Relaxed structures: R-3m SrCN2(01-12) on Fd-3m Si(110)

1 cell of SrCN2(01-12) on 1 of Si(110), with [2-1-10] along [1-10]; the film is strained by −1.8% and −2.8% in the plane and +4.2% along its normal. The learned potential PET-MAD placed the film on the substrate, for up to three pairs of terminations. DFT then relaxed up to 6 Å on each side of the interface, with the rest of the substrate held and the rest of the film rigid, and the same atoms of each slab alone.

The interface (6 C, 2 H, 12 N, 24 Si and 6 Sr atoms), relaxed in r2SCAN+rVV10:
50
Lattice="3.8403 0 0 0 5.431 0 0 0 56" pbc="T T F"
H 0.008 2.223 7.278
H 1.932 4.58 7.278
Si 1.927 0.02 8.493
Si 0.008 1.355 8.495
Si 0.006 2.723 10.394
Si 1.927 4.077 10.393
Si 1.922 0.004 12.308
Si 0.004 1.359 12.306
Si 0 2.716 14.221
Si 1.92 4.073 14.221
Si 1.92 0 16.141
Si 0 1.358 16.141
Si 0 2.716 18.061
Si 1.92 4.073 18.061
Si 1.92 0 19.981
Si 0 1.358 19.981
Si 0 2.716 21.902
Si 1.92 4.073 21.902
Si 1.92 0 23.822
Si 0 1.358 23.822
Si 3.84 2.723 25.723
Si 1.92 4.08 25.77
Si 3.84 1.372 27.625
Si 1.92 0.035 27.706
Si 1.919 3.934 29.499
Si 3.839 2.6 29.587
N 1.917 4.59 31.35
Sr 3.837 0.805 32.069
C 1.917 3.588 32.108
N 1.917 2.613 32.822
N 3.835 0.517 34.692
C 3.835 4.898 35.335
Sr 1.915 2.17 35.351
N 3.835 3.847 35.975
N 1.915 1.778 37.885
C 1.916 0.757 38.564
Sr 3.835 3.472 38.562
N 1.918 5.167 39.242
N 3.835 3.163 41.134
C 3.836 2.143 41.814
Sr 1.915 4.858 41.811
N 3.838 1.122 42.492
N 1.913 4.479 44.396
C 1.913 3.415 45.007
Sr 3.834 0.69 45.061
N 1.914 2.351 45.617
N 3.835 0.43 47.683
Sr 1.916 2.088 48.159
C 3.835 4.733 48.196
N 3.835 3.619 48.685

The strained slab of R-3m SrCN2(01-12) alone (6 C, 12 N and 6 Sr atoms), relaxed in r2SCAN+rVV10:
24
Lattice="3.8403 0 0 0 5.431 0 0 0 30.24" pbc="T T F"
N 1.915 4.768 6.635
C 1.915 3.655 7.134
Sr 3.835 0.872 7.157
N 1.915 2.523 7.639
N 3.833 0.631 9.697
Sr 1.913 2.289 10.256
C 3.833 4.995 10.307
N 3.833 3.927 10.914
N 1.911 1.861 12.813
C 1.913 0.841 13.493
Sr 3.832 3.555 13.491
N 1.915 5.25 14.171
N 3.831 3.246 16.063
C 3.833 2.226 16.742
Sr 1.912 4.941 16.74
N 3.835 1.205 17.42
N 1.909 4.562 19.325
C 1.91 3.498 19.936
Sr 3.831 0.774 19.989
N 1.911 2.434 20.545
N 3.832 0.513 22.611
Sr 1.912 2.171 23.087
C 3.832 4.816 23.124
N 3.831 3.703 23.614
